Relaxed point defects in Mg17GaAl11 (Cm)

Each is one defect in a periodic cell, named by the atoms that it adds and removes. Nearby atoms may have rearranged, and its site needn't be the most stable one. Unless it was free, the lattice is the bulk crystal's, which may come from another functional.

One Ga vacancy (Al22GaMg34), relaxed in r2SCAN:
57
Lattice="0.0005 -7.3843 7.3917 0 -14.7687 0 10.4518 -7.3843 7.3821" pbc="T T T"
Ga 0.517 -7.384 1.184
Mg 1.613 -9.937 2.542
Mg 1.613 -4.831 2.542
Al 1.087 -16.111 2.558
Al 1.087 -13.426 2.558
Mg 3.438 -7.384 2.557
Al 0.523 -7.384 3.834
Al 4.357 -10.069 3.945
Al 4.357 -4.699 3.945
Mg 3.021 -14.769 4.649
Mg 1.916 -17.703 4.895
Mg 1.916 -11.835 4.895
Mg 5.23 -7.384 5.13
Al 2.456 -8.738 5.275
Al 2.456 -6.031 5.275
Mg 4.923 -17.095 5.486
Mg 4.923 -12.442 5.486
Mg 4.967 -19.84 7.067
Mg 4.967 -9.697 7.067
Al 2.472 -16.125 7.229
Al 2.472 -13.413 7.229
Al 7.708 -20.805 7.253
Al 7.708 -8.732 7.253
Mg 5.241 -14.769 7.38
Mg 0.088 -7.384 7.392
Mg 1.959 -19.229 7.609
Mg 7.156 -17.694 7.608
Mg 7.156 -11.843 7.608
Mg 1.959 -10.308 7.609
Mg 8.239 -14.769 7.831
Mg 3.137 -22.153 7.882
Al 9.622 -19.437 8.562
Al 4.368 -17.448 8.574
Al 4.368 -12.089 8.574
Al 9.622 -10.1 8.562
Mg 8.625 -22.153 9.904
Mg 6.851 -19.619 9.92
Mg 9.065 -16.898 9.95
Mg 9.065 -12.639 9.95
Mg 6.851 -9.918 9.92
Mg 3.843 -24.308 9.965
Mg 3.843 -19.998 9.965
Al 6.309 -16.102 9.958
Al 6.309 -13.435 9.958
Al 5.76 -22.153 11.07
Al 9.581 -24.847 11.319
Al 9.581 -19.458 11.319
Mg 8.233 -14.769 12.065
Mg 7.155 -26.596 12.294
Mg 7.155 -17.71 12.294
Mg 10.439 -22.153 12.45
Al 7.672 -23.506 12.644
Al 7.672 -20.8 12.644
Mg 10.122 -27.208 12.885
Mg 10.122 -17.098 12.885
Mg 10.147 -24.472 14.393
Mg 10.147 -19.834 14.393

One interstitial H atom (Al22Ga2HMg34), relaxed in r2SCAN with the lattice free:
59
Lattice="0.0029 -7.3875 7.3972 -0.0139 -0.0031 -14.7975 10.4624 7.3932 -7.3978" pbc="T T T"
Al 9.584 4.671 -18.293
Mg 7.166 2.942 -17.293
Mg 10.152 2.348 -16.698
Mg 4.92 2.332 -15.183
Mg 10.167 5.086 -15.179
Al 7.691 1.366 -14.955
Mg 7.168 4.458 -14.594
Mg 2.991 -0.004 -14.353
Ga 5.726 0 -13.59
Al 9.581 2.72 -13.646
Al 1.063 -1.352 -12.273
Mg 8.604 -0.004 -12.305
Mg 6.82 2.563 -12.26
Mg 3.824 -2.125 -12.231
Mg 3.819 2.125 -12.233
Mg 9.077 5.278 -12.241
Al 5.748 -0.002 -10.935
Al 9.57 2.714 -10.923
Mg 2.966 0.004 -10.107
Mg 1.912 -2.92 -9.899
Mg 7.146 4.455 -9.907
Mg 10.355 -0.035 -9.833
Al 7.693 -1.369 -9.557
Al 7.686 1.376 -9.561
Mg 4.919 -2.327 -9.302
Mg 4.885 2.336 -9.299
Mg 10.153 5.034 -9.312
Mg 10.175 2.278 -7.811
Al 2.482 -1.344 -7.528
Al 2.517 1.392 -7.506
Mg 5.245 0.014 -7.397
Mg 10.454 7.38 -7.418
Mg 1.932 -4.442 -7.188
Mg 7.18 2.93 -7.2
Mg 8.251 0.002 -6.963
Al 4.374 -2.699 -6.233
Al 4.42 2.711 -6.172
Al 9.591 4.674 -6.237
Ga 0.547 0.002 -6.133
Al 1.057 -6.054 -4.884
Al 6.315 -1.334 -4.859
Mg 6.835 4.815 -4.857
Mg 1.631 -2.531 -4.849
Mg 3.466 0.018 -4.83
Al 6.354 1.339 -4.836
Mg 9.105 2.118 -4.848
Al 4.369 -2.696 -3.487
Al 0.545 0.008 -3.506
Al 4.398 2.711 -3.452
Mg 8.247 0.009 -2.723
Mg 1.904 -4.465 -2.511
Mg 5.25 -0.006 -2.306
Al 2.485 -1.359 -2.141
Al 2.493 1.374 -2.135
H 1.064 -6.179 -1.509
Mg 4.935 -2.328 -0.371
Al 7.699 -1.363 -0.163
Mg 1.937 -2.962 0.194
Mg 1.648 -4.826 2.554

One interstitial He atom (Al33Ga3HeMg51), relaxed in r2SCAN with the lattice free:
88
Lattice="-0.0063 -7.4081 -7.4194 -0.0058 7.4039 -7.4153 15.737 0.0067 22.2495" pbc="T T T"
Mg 2.998 -0.009 -10.144
Mg -0.002 -0.008 -9.756
Al 2.457 -1.371 -7.574
Al 2.464 1.348 -7.566
Mg 5.212 -0.003 -7.403
Mg 0.006 7.388 -7.404
Mg 1.928 -4.47 -7.198
Mg 1.933 4.441 -7.195
Ga 0.513 -0.015 -6.201
Al 1.089 -6.076 -4.861
Mg 1.611 -2.567 -4.861
Mg 3.41 -0.013 -4.86
Al 1.087 6.051 -4.863
Mg 1.612 2.542 -4.844
Al 4.334 -2.711 -3.515
Al 0.535 -0.01 -3.537
Al 4.36 2.693 -3.458
Mg 8.254 -0.009 -2.71
Mg 1.933 -4.473 -2.514
Mg 1.923 4.453 -2.511
Mg 5.214 -0.025 -2.34
Al 2.47 -1.376 -2.141
Al 2.465 1.347 -2.133
Mg 4.948 -5.074 -1.935
Mg 4.929 5.06 -1.9
Mg 4.946 -2.349 -0.367
Mg 4.934 2.309 -0.393
Al 7.698 -1.324 -0.117
Al 7.716 1.376 -0.142
Mg 10.462 -0.026 0.011
Mg 7.171 4.439 0.222
Mg 7.05 -4.588 0.273
Mg 3.017 -0.018 0.445
Al 4.337 -4.721 1.22
Ga 5.753 -0.001 1.219
Al 4.36 4.686 1.167
Mg 6.884 -2.57 2.547
Al 6.291 6.063 2.52
Al 6.293 -6.087 2.593
Mg 3.867 -2.143 2.577
Mg 8.68 -0.014 2.556
Mg 3.871 2.117 2.56
Mg 6.887 2.542 2.584
Al 9.634 -2.72 3.948
Al 5.78 -0.025 3.868
Al 9.644 2.673 3.888
Mg 13.48 -0.015 4.695
Mg 7.168 -4.468 4.907
Mg 7.047 4.575 4.853
Mg 10.464 0.002 5.078
Al 7.71 1.303 5.243
Al 7.721 -1.4 5.27
Mg 10.303 5.117 5.397
Mg 10.185 -5.079 5.513
He 8.654 3.688 6.269
Mg 10.189 -2.332 7.024
Mg 10.31 2.249 7.15
Al 12.986 -1.394 7.273
Al 13.019 1.333 7.284
Mg 12.426 -4.462 7.636
Mg 12.411 4.471 7.625
Mg 8.27 -0.012 7.848
Al 9.636 -4.702 8.59
Ga 11.046 -0.049 8.643
Al 9.643 4.711 8.652
Al 11.582 -6.078 9.961
Mg 12.129 -2.554 9.986
Mg 9.089 -2.148 9.988
Mg 13.945 -0.005 9.971
Mg 9.088 2.135 9.99
Mg 12.13 2.548 9.973
Al 11.581 6.06 9.981
Al 14.883 -2.721 11.341
Al 11.064 0.028 11.28
Al 14.889 2.713 11.343
Mg 12.408 -4.494 12.331
Mg 12.423 4.455 12.323
Al 13.018 -1.347 12.672
Al 12.991 1.383 12.683
Mg 15.422 -5.077 12.926
Mg 15.429 5.066 12.928
Mg 15.425 -2.329 14.439
Mg 15.433 2.315 14.443
Mg 13.499 0.001 15.27
Al 14.887 -4.693 16.028
Al 14.888 4.679 16.03
Mg 14.351 -2.127 17.397
Mg 14.351 2.119 17.407

One interstitial F atom (Al33FGa3Mg51), relaxed in r2SCAN with the lattice free:
88
Lattice="-0.0042 -7.3927 -7.3962 -0.0081 7.4103 -7.4138 15.7353 22.2005 -0.0288" pbc="T T T"
Mg 15.716 22.202 -14.796
Mg 7.196 10.344 -14.586
Mg 12.419 17.768 -14.616
Al 1.09 1.343 -12.263
Mg 3.429 7.387 -12.297
Al 11.568 16.157 -12.281
Al 6.363 8.682 -12.246
Al 4.367 4.696 -10.87
Al 4.4 10.074 -10.892
Al 9.622 12.11 -10.902
Al 9.623 17.517 -10.901
Al 14.805 19.496 -10.87
Al 14.868 24.917 -10.909
Mg 13.471 14.814 -10.155
Mg 2.978 0.004 -10.138
Mg 8.24 7.412 -10.132
Mg 1.919 2.97 -9.931
Mg 7.184 10.355 -9.944
Mg 12.406 17.746 -9.931
Mg 5.201 7.378 -9.751
Mg 10.467 14.817 -9.762
Al 2.389 6.067 -9.693
Mg 15.694 22.215 -9.737
Al 7.722 13.457 -9.576
Al 12.934 20.855 -9.556
Mg 4.938 2.33 -9.296
Mg 10.185 9.749 -9.328
Mg 4.922 12.457 -9.318
Mg 15.409 17.123 -9.33
Mg 10.173 19.877 -9.33
Mg 5.071 5.034 -7.788
Mg 4.97 9.733 -7.829
Mg 10.189 12.494 -7.816
Mg 10.184 17.129 -7.816
Mg 15.417 19.869 -7.812
Mg 15.408 24.545 -7.835
Al 2.48 -1.366 -7.561
Al 2.491 1.391 -7.564
Al 7.755 6.069 -7.558
Al 7.788 8.811 -7.571
Al 12.971 13.447 -7.57
Al 12.97 16.172 -7.568
Mg 5.253 14.767 -7.421
Mg 10.497 22.221 -7.426
Mg 1.942 -4.441 -7.203
Mg 1.804 4.481 -7.242
Mg 7.19 11.87 -7.218
Mg 12.416 19.257 -7.205
Mg 3.04 7.515 -7.049
Mg 8.273 14.801 -6.986
Mg 13.5 22.21 -6.99
F 3.449 5.569 -6.71
Ga 0.519 0.015 -6.255
Al 4.464 2.58 -6.198
Ga 5.878 7.513 -6.209
Al 9.661 10.136 -6.224
Al 4.377 12.093 -6.249
Ga 11.019 14.809 -6.214
Al 14.875 17.504 -6.231
Al 9.621 19.501 -6.244
Al 14.834 26.901 -6.231
Mg 1.61 -2.555 -4.891
Mg 1.653 2.552 -4.884
Mg 6.875 4.881 -4.868
Mg 8.691 7.423 -4.868
Mg 3.875 9.532 -4.859
Mg 6.894 9.976 -4.861
Mg 12.099 12.251 -4.855
Mg 9.106 12.68 -4.855
Al 6.325 13.411 -4.865
Mg 13.911 14.804 -4.854
Mg 9.121 16.927 -4.861
Mg 12.124 17.35 -4.865
Mg 14.33 20.07 -4.875
Al 11.561 20.867 -4.883
Mg 14.348 24.34 -4.871
Al 0.973 6.058 -4.767
Mg 3.823 5.195 -4.75
Al 0.5 0.028 -3.614
Al 5.772 7.401 -3.555
Al 11.028 14.803 -3.552
Mg 1.898 4.438 -2.512
Mg 7.195 11.848 -2.512
Mg 12.413 19.264 -2.536
Al 2.461 1.366 -2.191
Al 7.728 8.772 -2.155
Al 12.971 16.173 -2.167
Mg 15.403 19.887 -1.948

One interstitial Li atom (Al33Ga3LiMg51), relaxed in r2SCAN with the lattice free:
88
Lattice="-0.0035 -7.4261 -7.4345 -0.0055 7.3962 -7.4045 15.7557 -0.0472 -22.2644" pbc="T T T"
Mg 13.995 -0.073 -34.562
Al 14.913 -2.788 -33.196
Al 14.939 2.661 -33.186
Al 13.095 1.263 -31.868
Mg 15.465 5.013 -31.593
Mg 15.442 -2.389 -30.09
Mg 15.47 2.259 -30.085
Mg 12.468 2.866 -29.494
Mg 13.518 -0.066 -29.264
Al 14.911 -4.744 -28.51
Al 14.946 4.619 -28.487
Al 11.584 1.293 -27.151
Mg 12.167 -4.916 -27.129
Mg 14.362 -2.176 -27.13
Al 11.584 -1.394 -27.132
Mg 14.362 2.067 -27.124
Mg 12.167 4.794 -27.136
Al 9.659 -2.774 -25.764
Mg 13.51 -0.041 -24.996
Mg 12.459 -2.962 -24.777
Mg 12.43 2.891 -24.785
Mg 10.477 -0.047 -24.635
Mg 10.443 -5.256 -24.381
Al 7.744 1.309 -24.416
Al 13.023 5.962 -24.416
Mg 15.443 2.292 -24.183
Mg 10.206 5.021 -24.17
Li 8.721 -3.734 -23.428
Mg 10.21 2.286 -22.663
Mg 10.455 -2.217 -22.467
Al 13.118 -1.376 -22.405
Al 13.027 1.349 -22.419
Mg 12.437 4.419 -22.044
Mg 8.286 -0.034 -21.83
Al 9.664 -4.718 -21.1
Al 9.638 4.659 -21.069
Ga 11.096 0.042 -21.037
Al 6.282 1.289 -19.775
Mg 8.699 -7.446 -19.735
Mg 6.906 -4.913 -19.711
Mg 9.094 -2.176 -19.692
Al 6.28 -1.355 -19.652
Mg 9.1 2.095 -19.712
Al 9.645 -4.737 -18.358
Al 11.109 -0.106 -18.425
Al 4.364 -2.743 -18.31
Mg 8.285 -0.04 -17.579
Mg 6.952 2.746 -17.481
Mg 7.18 -2.977 -17.363
Mg 5.218 -0.012 -17.187
Al 7.728 6 -16.978
Mg 4.96 -5.109 -16.772
Mg 4.965 -2.346 -15.242
Mg 4.921 2.319 -15.209
Al 7.749 -1.376 -15.004
Al 7.733 1.358 -15.011
Mg 0.035 -0.014 -14.845
Mg 10.486 -0.028 -14.826
Mg 7.191 -4.484 -14.651
Mg 1.958 -2.975 -14.643
Mg 6.95 4.606 -14.5
Mg 3.036 -0.023 -14.403
Al 4.367 -4.721 -13.702
Ga 5.79 -0.002 -13.639
Al 4.289 4.701 -13.61
Mg 6.907 -2.555 -12.303
Mg 3.878 -2.157 -12.295
Al 1.105 -1.364 -12.302
Al 1.103 1.321 -12.29
Mg 3.877 2.118 -12.268
Al 4.298 -4.74 -10.967
Al 5.809 -0.032 -10.971
Mg 3.026 -0.017 -10.165
Mg 1.924 -2.963 -9.954
Mg 1.95 2.925 -9.936
Mg 0.029 -0.031 -9.771
Al 2.452 -6.064 -9.576
Al 2.478 6.037 -9.557
Mg 4.923 -2.368 -9.374
Al 2.448 -1.37 -7.597
Al 2.48 1.348 -7.585
Mg 5.222 -0.027 -7.421
Mg 1.931 -4.467 -7.218
Ga 0.514 -0.013 -6.217
Mg 1.602 -2.561 -4.86
Mg 3.404 -0.004 -4.874
Mg 1.602 2.55 -4.876
Al 0.534 -0.001 -3.551

One interstitial B atom (Al33BGa3Mg51), relaxed in r2SCAN with the lattice free:
88
Lattice="-0.0067 -7.4068 -7.3927 -0.0038 7.4037 -7.3896 15.6774 -0.0016 -22.1777" pbc="T T T"
Mg 13.908 0 -34.415
Al 14.853 -2.708 -33.045
Al 14.839 2.713 -33.043
Al 12.951 -1.364 -31.716
Al 12.938 1.371 -31.71
Mg 15.38 5.045 -31.454
Mg 15.389 -2.348 -29.974
Mg 15.368 2.315 -29.956
Mg 12.394 -2.947 -29.353
Mg 12.4 2.963 -29.364
Mg 13.464 0 -29.13
Al 14.835 -4.692 -28.388
Al 14.852 4.697 -28.38
Mg 12.111 -4.858 -27.016
Mg 14.308 -2.128 -27.012
Al 11.551 -1.301 -27.029
Al 11.556 1.378 -27.026
Mg 14.306 2.132 -27.008
Mg 12.098 4.848 -27.014
Al 9.633 -2.663 -25.643
Al 9.629 2.744 -25.642
Mg 13.451 0.001 -24.892
Mg 12.389 -2.935 -24.684
Mg 12.393 2.953 -24.67
Mg 10.47 0.047 -24.483
Al 7.726 -1.305 -24.298
Al 7.718 1.427 -24.276
Mg 10.131 -5.031 -24.099
Mg 15.37 2.326 -24.08
Mg 10.174 5.096 -24.078
Mg 10.18 -2.295 -22.571
Mg 10.134 2.362 -22.554
Al 12.956 -1.361 -22.317
Al 12.937 1.37 -22.322
Mg 10.475 -7.358 -22.204
Mg 7.091 2.983 -21.799
Mg 8.228 0.012 -21.71
Al 9.63 -4.657 -21.011
Ga 10.995 0.008 -20.973
Al 9.633 4.742 -21.014
Mg 8.752 -7.248 -19.637
Mg 6.859 -4.777 -19.627
Mg 9.107 -2.122 -19.622
Al 6.338 -1.498 -19.634
Al 6.313 1.15 -19.634
Mg 9.137 2.114 -19.623
B 5.744 3.264 -19.627
Al 11.017 0.01 -18.309
Al 4.257 2.567 -18.195
Mg 8.223 0.015 -17.535
Mg 7.088 2.98 -17.456
Mg 7.175 -2.974 -17.226
Mg 5.216 -0.084 -17.109
Al 2.4 1.271 -16.846
Mg 4.912 5.048 -16.672
Mg 4.914 -5.095 -16.64
Mg 4.913 -2.352 -15.191
Mg 4.923 2.295 -15.218
Al 7.728 -1.301 -14.965
Al 7.723 1.425 -14.975
Mg 0.027 0.001 -14.784
Mg 5.219 7.327 -14.781
Mg 1.939 2.923 -14.567
Mg 7.187 4.424 -14.637
Mg 1.956 -3.006 -14.542
Mg 3.029 -0.063 -14.289
Al 4.254 -4.836 -13.665
Ga 5.77 0.052 -13.589
Al 4.373 4.627 -13.606
Mg 3.989 -2.272 -12.225
Mg 7.057 -2.243 -12.244
Al 1.134 -1.354 -12.238
Al 1.092 1.34 -12.238
Mg 3.864 2.102 -12.223
Mg 1.598 4.773 -12.227
Mg 3.4 7.304 -12.237
Al 5.793 0.062 -10.899
Al 4.375 4.632 -10.86
Mg 3.02 -0.062 -10.16
Mg 1.957 -3 -9.922
Mg 1.934 2.916 -9.892
Mg 0.029 0.005 -9.712
Al 2.469 5.969 -9.517
Al 2.474 -1.44 -7.553
Al 2.4 1.267 -7.608
Ga 0.514 -0.054 -6.179
Mg 1.594 2.461 -4.838
Al 0.528 -0.051 -3.52

One interstitial S atom (Al33Ga3Mg51S), relaxed in r2SCAN with the lattice free:
88
Lattice="0.0074 -7.3932 -7.4323 0.0074 7.3932 -7.4323 15.8372 0 22.266" pbc="T T T"
Mg 2.469 0.001 -10.167
Al 2.401 -1.363 -7.494
Al 2.401 1.364 -7.494
Mg 1.932 -4.437 -7.202
Mg 5.246 0.001 -7.225
Mg 1.932 4.438 -7.202
Ga 0.473 0.001 -6.143
Al 1.059 -6.031 -4.87
Al 1.059 6.032 -4.87
Mg 1.638 -2.548 -4.842
Mg 3.434 0.001 -4.794
Mg 1.638 2.549 -4.842
Al 4.429 -2.683 -3.481
Al 0.56 0.001 -3.497
Al 4.429 2.684 -3.481
Mg 8.312 0.001 -2.741
Mg 1.914 -4.417 -2.489
Mg 1.914 4.418 -2.489
Mg 5.299 0.001 -2.311
Al 2.517 -1.373 -2.122
Al 2.517 1.374 -2.122
Mg 5.04 -4.968 -1.876
Mg 5.04 4.969 -1.876
Mg 4.972 -2.33 -0.389
Mg 4.972 2.331 -0.389
Al 7.808 -1.367 -0.166
Al 7.808 1.368 -0.166
Mg 7.255 -4.478 0.183
Mg 7.255 4.479 0.183
Mg 3.005 0.001 0.471
Ga 5.761 0.001 1.07
Al 4.401 -4.714 1.176
Al 4.401 4.716 1.176
Mg 7.009 -2.603 2.524
Mg 3.859 -2.189 2.548
Mg 9.008 0.001 2.471
Mg 3.859 2.19 2.548
Mg 7.009 2.604 2.524
Al 6.387 -6.043 2.576
Al 6.387 6.044 2.576
Al 6.399 0.001 3.561
Al 9.827 -2.741 3.872
Al 9.827 2.742 3.872
Mg 13.639 0.001 4.707
Mg 7.241 -4.466 4.911
Mg 7.241 4.467 4.911
S 4.775 0.001 5.145
Mg 10.664 0.001 5.067
Al 7.988 -1.411 5.221
Al 7.988 1.412 5.221
Mg 10.247 -5.043 5.504
Mg 10.247 5.044 5.504
Mg 10.289 -2.313 7.027
Mg 10.289 2.314 7.027
Al 13.062 -1.366 7.279
Al 13.062 1.367 7.279
Mg 15.83 0.001 7.43
Mg 12.532 -4.443 7.619
Mg 12.532 4.444 7.619
Mg 8.321 0.001 7.813
Al 9.736 -4.684 8.572
Ga 11.079 0.001 8.636
Al 9.736 4.685 8.572
Al 11.715 -6.048 9.946
Mg 13.962 0.001 9.917
Al 11.715 6.049 9.946
Mg 12.174 -2.574 9.976
Mg 9.158 -2.118 9.977
Mg 9.158 2.12 9.977
Mg 12.174 2.575 9.976
Al 14.927 -2.709 11.342
Al 11.074 0.001 11.301
Al 14.927 2.711 11.342
Mg 12.545 -4.456 12.333
Mg 12.545 4.457 12.333
Mg 15.532 0.001 12.476
Al 12.995 -1.383 12.689
Al 12.995 1.384 12.689
Mg 15.541 -5.057 12.936
Mg 15.541 5.058 12.936
Mg 15.508 -2.325 14.438
Mg 15.508 2.327 14.438
Mg 10.616 0.001 14.777
Mg 13.604 0.001 15.264
Al 14.957 -4.68 16.034
Al 14.957 4.681 16.034
Mg 14.465 -2.116 17.414
Mg 14.465 2.117 17.414

One interstitial C atom (Al33CGa3Mg51), relaxed in r2SCAN with the lattice free:
88
Lattice="-0.0354 -7.3772 -7.3852 -0.0046 7.4188 -7.4267 15.6178 -22.1614 0.0891" pbc="T T T"
Mg 15.556 -22.099 -14.706
Mg 12.307 -17.664 -14.518
Al 6.277 -8.738 -12.288
Al 1.03 -1.296 -12.261
Mg 13.76 -22.084 -12.164
Al 11.464 -16.075 -12.166
Mg 11.935 -19.512 -12.134
Al 9.542 -17.436 -10.853
Al 4.335 -4.667 -10.906
Al 14.729 -24.824 -10.79
Al 14.709 -19.426 -10.792
Al 9.525 -12.037 -10.803
Mg 8.159 -7.362 -10.08
Mg 2.949 0.021 -10.148
Mg 13.405 -14.719 -10.046
Mg 7.093 -10.305 -9.895
Mg 1.884 -2.916 -9.921
Mg 12.351 -17.663 -9.813
Mg 5.163 -7.384 -9.759
Mg 15.566 -22.121 -9.654
Mg 10.417 -14.701 -9.67
Al 12.838 -23.483 -9.451
Al 7.64 -13.417 -9.513
Al 2.453 -6.01 -9.549
Al 12.796 -20.738 -9.437
Mg 10.099 -9.672 -9.265
Mg 4.838 -2.33 -9.32
Mg 15.283 -27.187 -9.205
Mg 15.307 -17.06 -9.231
Mg 9.915 -19.682 -9.141
Mg 4.877 -9.696 -7.784
Mg 4.901 -5.089 -7.783
Mg 15.307 -24.454 -7.698
Mg 15.295 -19.806 -7.714
Mg 10.123 -17.067 -7.672
Mg 10.099 -12.405 -7.742
Al 2.479 -1.354 -7.554
Al 2.466 1.372 -7.574
Al 12.854 -16.077 -7.473
Al 12.862 -13.355 -7.466
Al 7.666 -8.767 -7.525
Al 7.639 -6.077 -7.468
Mg 10.378 -22.13 -7.328
Mg 7.281 -3.017 -7.305
Mg 7.102 -11.828 -7.179
Mg 1.904 -4.435 -7.19
Mg 1.916 4.467 -7.215
Mg 12.299 -19.199 -7.075
Mg 2.953 -7.387 -6.955
Mg 13.388 -22.137 -6.866
Mg 8.183 -14.742 -6.899
Al 4.329 -12.088 -6.215
Al 9.552 -10.068 -6.156
Ga 5.681 -7.401 -6.156
Al 4.388 -2.721 -6.246
Ga 0.528 0.019 -6.196
Al 14.723 -26.819 -6.105
Al 9.541 -19.51 -6.076
Al 14.737 -17.443 -6.143
Ga 10.917 -14.722 -6.104
Al 6.26 -13.462 -4.851
Mg 6.771 -9.933 -4.869
Mg 1.623 -2.539 -4.854
Mg 3.436 0.003 -4.903
Mg 1.631 2.554 -4.879
Al 11.495 -20.829 -4.751
Mg 14.248 -20.017 -4.753
Mg 12.026 -17.268 -4.758
Mg 9.031 -16.908 -4.779
Mg 9.023 -12.665 -4.822
Mg 3.785 -9.52 -4.835
Mg 8.621 -7.404 -4.79
Al 1.033 -6.039 -4.844
Mg 3.816 -5.274 -4.837
Mg 6.817 -4.815 -4.849
Mg 14.241 -24.257 -4.739
Al 5.733 -7.413 -3.515
Al 4.36 -2.704 -3.495
Al 0.545 0.009 -3.541
Al 10.917 -14.713 -3.428
Mg 7.071 -11.901 -2.48
Mg 1.894 -4.457 -2.505
Mg 12.324 -19.205 -2.428
Al 2.469 -1.364 -2.156
Al 7.648 -8.723 -2.132
Mg 4.893 -5.06 -1.901
C 8.616 -10.446 -1.743
Mg 5.26 -7.435 -0.037

One interstitial N atom (Al33Ga3Mg51N), relaxed in r2SCAN with the lattice free:
88
Lattice="-0.0262 -7.419 -7.4527 -0.0228 7.3614 -7.3947 15.6566 -22.1675 -0.0509" pbc="T T T"
Mg 15.581 -22.196 -14.866
Mg 7.156 -10.411 -14.694
Mg 1.895 -3.017 -14.642
Al 11.44 -16.229 -12.457
Al 6.26 -8.789 -12.353
Mg 13.816 -22.134 -12.289
Mg 11.985 -19.579 -12.304
Mg 6.808 -12.28 -12.33
Al 1.025 -1.395 -12.324
Al 9.56 -12.14 -10.961
Al 14.78 -19.471 -10.93
Al 4.328 -4.734 -10.945
Mg 8.158 -7.429 -10.168
Mg 2.967 -0.047 -10.157
Mg 12.338 -17.776 -9.995
Mg 13.302 -14.891 -10.024
Mg 7.102 -10.365 -9.997
Mg 1.881 -2.983 -9.968
Mg 10.402 -14.914 -9.865
Mg 5.166 -7.433 -9.815
Mg -0.03 -0.028 -9.766
Al 12.895 -23.559 -9.651
Al 12.875 -20.8 -9.6
Al 7.677 -13.484 -9.63
Al 2.424 -6.069 -9.607
Mg 10.074 -19.829 -9.366
Mg 15.405 -17.159 -9.352
Mg 10.101 -9.778 -9.385
Mg 4.908 -2.383 -9.352
N 11.87 -16.092 -8.956
Mg 15.335 -24.507 -7.895
Mg 15.339 -19.886 -7.853
Mg 10.263 -17.03 -7.888
Mg 10.125 -12.516 -7.865
Mg 4.881 -9.746 -7.867
Mg 4.894 -5.115 -7.843
Al 7.627 -8.764 -7.617
Al 7.663 -6.042 -7.575
Al 2.447 -1.396 -7.582
Al 2.453 1.325 -7.564
Al 12.944 -13.272 -7.473
Al 12.873 -15.968 -7.399
Mg 7.114 -11.891 -7.276
Mg 12.35 -10.359 -7.267
Mg 12.363 -19.314 -7.183
Mg 1.915 -4.488 -7.24
Mg 13.422 -22.207 -7.067
Mg 8.201 -14.824 -7.043
Mg 2.964 -7.425 -7.02
Al 9.579 -19.478 -6.306
Al 14.75 -17.519 -6.313
Al 4.338 -12.104 -6.291
Al 9.52 -10.149 -6.346
Al 4.361 -2.752 -6.269
Al 14.843 -26.791 -6.237
Ga 5.698 -7.414 -6.227
Ga 0.504 -0.031 -6.195
Ga 10.919 -14.675 -6.064
Mg 14.263 -24.251 -4.905
Al 11.494 -20.913 -4.921
Mg 14.27 -20.137 -4.871
Mg 12.045 -17.302 -4.88
Mg 9.059 -16.913 -4.931
Al 6.274 -13.47 -4.931
Mg 9.03 -12.714 -4.918
Mg 6.798 -9.986 -4.922
Mg 3.825 -9.529 -4.899
Mg 8.622 -7.434 -4.916
Al 1.068 -6.075 -4.886
Mg 3.839 -5.31 -4.891
Mg 1.599 -2.592 -4.885
Mg 3.401 -0.03 -4.88
Mg 1.602 2.516 -4.852
Al 14.788 -17.511 -3.553
Al 9.536 -10.173 -3.637
Al 5.772 -7.413 -3.569
Al 10.96 -14.746 -3.46
Al 4.35 -2.732 -3.529
Al 0.494 -0.028 -3.519
Mg 12.359 -19.251 -2.574
Mg 7.114 -11.875 -2.574
Mg 1.933 -4.477 -2.533
Al 7.723 -8.808 -2.204
Al 2.484 -1.376 -2.172
Mg 15.328 -19.85 -1.945
Mg 4.918 -5.076 -1.946
Mg 10.429 -14.791 -0.089
Mg 5.223 -7.398 -0.031
